Relaxed structures: Ti3Bi

Films of Ti3Bi were cut with (100) or (101) faces. Each has the bulk's composition, and bare surfaces. The in-plane lattice was held at the bulk's, and all atoms relaxed.

Ti3Bi (I4/mcm), relaxed in PBEsol:
{"group": "I4/mcm", "cell": {"a": 10.658, "c": 5.24}, "sites": [["Bi", "8h", 0.1638, 0.3362, 0], ["Ti", "4a", 0, 0, 0.25], ["Ti", "4b", 0, 0.5, 0.25], ["Ti", "16k", 0.0734, 0.2106, 0.5]]}

The (100) surface of Ti3Bi (I4/mcm), 10.7 Å film, relaxed in r2SCAN:
32
Lattice="5.3096 0.0001 0 -0.001 10.7462 0 0 0 22.8178" pbc="T T F"
Bi 2.655 1.762 6.809
Bi -0.001 8.984 6.809
Ti 2.654 4.557 6.894
Ti -0.001 6.19 6.894
Ti 0 3.191 7.888
Ti 2.654 7.555 7.888
Ti 1.327 0 8.649
Ti 3.982 0 8.649
Ti 1.327 5.373 8.893
Ti 3.982 5.373 8.893
Ti 2.654 3.081 9.526
Ti -0.001 7.665 9.526
Bi 0 1.759 10.419
Bi 2.654 8.987 10.419
Ti 0 4.546 11.106
Ti 2.654 6.2 11.106
Ti 2.655 0.827 11.711
Ti -0.001 9.919 11.711
Bi 2.654 3.614 12.399
Bi -0.001 7.132 12.399
Ti 0 2.292 13.291
Ti 2.654 8.455 13.291
Ti 1.327 0 13.925
Ti 3.982 0 13.925
Ti 1.327 5.373 14.169
Ti 3.982 5.373 14.169
Ti 2.655 2.182 14.93
Ti -0.001 8.564 14.93
Ti 0 0.817 15.924
Ti 2.654 9.93 15.924
Bi 0 3.611 16.009
Bi 2.654 7.135 16.009

The (100) surface of Ti3Bi (I4/mcm), 10.7 Å film, relaxed in PBEsol:
32
Lattice="5.2399 0.0001 0 -0.0011 10.6578 0 0 0 22.8178" pbc="T T F"
Bi 2.62 1.763 6.844
Bi -0.001 8.895 6.844
Ti 2.619 4.549 6.943
Ti -0.001 6.109 6.943
Ti 0 3.145 7.899
Ti 2.619 7.512 7.899
Ti 1.31 0 8.671
Ti 3.93 0 8.67
Ti 1.309 5.329 8.944
Ti 3.929 5.329 8.944
Ti 2.62 3.033 9.545
Ti -0.001 7.624 9.545
Bi 0 1.761 10.423
Bi 2.619 8.896 10.423
Ti 0 4.516 11.137
Ti 2.619 6.142 11.137
Ti 2.62 0.813 11.68
Ti -0.001 9.845 11.68
Bi 2.62 3.568 12.395
Bi -0.001 7.09 12.395
Ti 0 2.296 13.272
Ti 2.619 8.362 13.272
Ti 1.31 0 13.874
Ti 3.93 0 13.874
Ti 1.309 5.329 14.147
Ti 3.929 5.329 14.147
Ti 2.62 2.184 14.919
Ti -0.001 8.474 14.919
Ti 0 0.78 15.875
Ti 2.619 9.878 15.875
Bi 0 3.566 15.974
Bi 2.619 7.092 15.974

The (101) surface of Ti3Bi (I4/mcm), 11.8 Å film, relaxed in r2SCAN:
40
Lattice="8.049 -0.0035 0 -0.8721 8.0018 0 0 0 24.0674" pbc="T T F"
Bi 4.703 0.693 6.363
Bi 1.982 3.779 6.931
Ti 0.209 6.76 7.058
Ti 4.79 3.409 7.23
Ti 5.679 6.544 7.172
Ti 7.76 1.115 7.312
Ti 3.454 6.277 7.915
Ti 7.57 4.171 8.182
Ti 2.565 0.57 8.676
Ti 5.651 1.346 9.086
Ti 1.28 5.963 9.401
Ti 6.858 7.158 9.504
Bi 5.316 4.544 9.69
Ti 2.632 3.67 9.904
Bi 0.319 1.906 10.11
Ti 3.786 6.851 10.614
Ti -0.204 4.568 11.238
Bi 3.832 1.454 11.407
Ti 0.771 7.503 11.59
Ti 6.474 1.099 12.033
Ti 2.171 5.276 12.033
Ti 4.535 4.126 12.475
Bi 6.24 6.512 12.66
Ti 1.722 2.84 12.828
Ti 3.562 7.051 13.453
Bi 7.069 3.069 13.956
Ti 0.524 5.561 14.161
Bi 1.974 0.322 14.374
Ti 4.407 2.138 14.56
Ti 2.949 4.466 14.665
Ti 6.807 0.307 14.982
Ti 5.497 5.157 15.388
Ti 1.36 2.52 15.884
Ti 3.031 6.663 16.15
Ti 6.351 2.381 16.755
Ti 0.034 7.679 16.836
Ti 3.933 0.898 16.89
Ti 3.857 3.486 17.008
Bi 0.711 4.929 17.135
Bi 5.394 7.295 17.706

The (101) surface of Ti3Bi (I4/mcm), 11.8 Å film, relaxed in PBEsol:
40
Lattice="7.9784 0.0004 0 -0.8606 7.9322 0 0 0 24.0674" pbc="T T F"
Bi 4.721 0.52 6.504
Bi 2.049 3.256 6.932
Ti 0.262 6.823 7.121
Ti 4.858 3.279 7.264
Ti 5.706 6.319 7.309
Ti 7.658 1.159 7.386
Ti 3.241 5.958 7.92
Ti -0.341 4.205 8.161
Ti 2.561 0.631 8.713
Ti 5.651 1.377 9.155
Ti 1.251 6.007 9.49
Ti 6.824 7.144 9.585
Bi 5.332 4.508 9.67
Ti 2.619 3.695 9.893
Bi 0.353 1.943 10.14
Ti 3.794 6.792 10.593
Ti -0.182 4.542 11.284
Bi 3.811 1.454 11.393
Ti 0.759 7.503 11.65
Ti 6.451 1.128 12.033
Ti 2.187 5.269 12.033
Ti 4.562 4.089 12.416
Bi 6.198 6.471 12.672
Ti 1.721 2.834 12.782
Ti 3.529 7.03 13.472
Bi 7.058 3.086 13.925
Ti 0.577 5.528 14.173
Bi 1.953 0.381 14.395
Ti 4.413 2.148 14.481
Ti 3.023 4.417 14.576
Ti 6.785 0.361 14.911
Ti 5.515 5.14 15.352
Ti 1.403 2.64 15.905
Ti 2.76 6.392 16.145
Ti 6.351 2.332 16.68
Ti 3.712 0.947 16.757
Ti -0.078 7.709 16.802
Ti 3.941 3.521 16.944
Bi 0.203 4.914 17.134
Bi 5.172 7.275 17.562
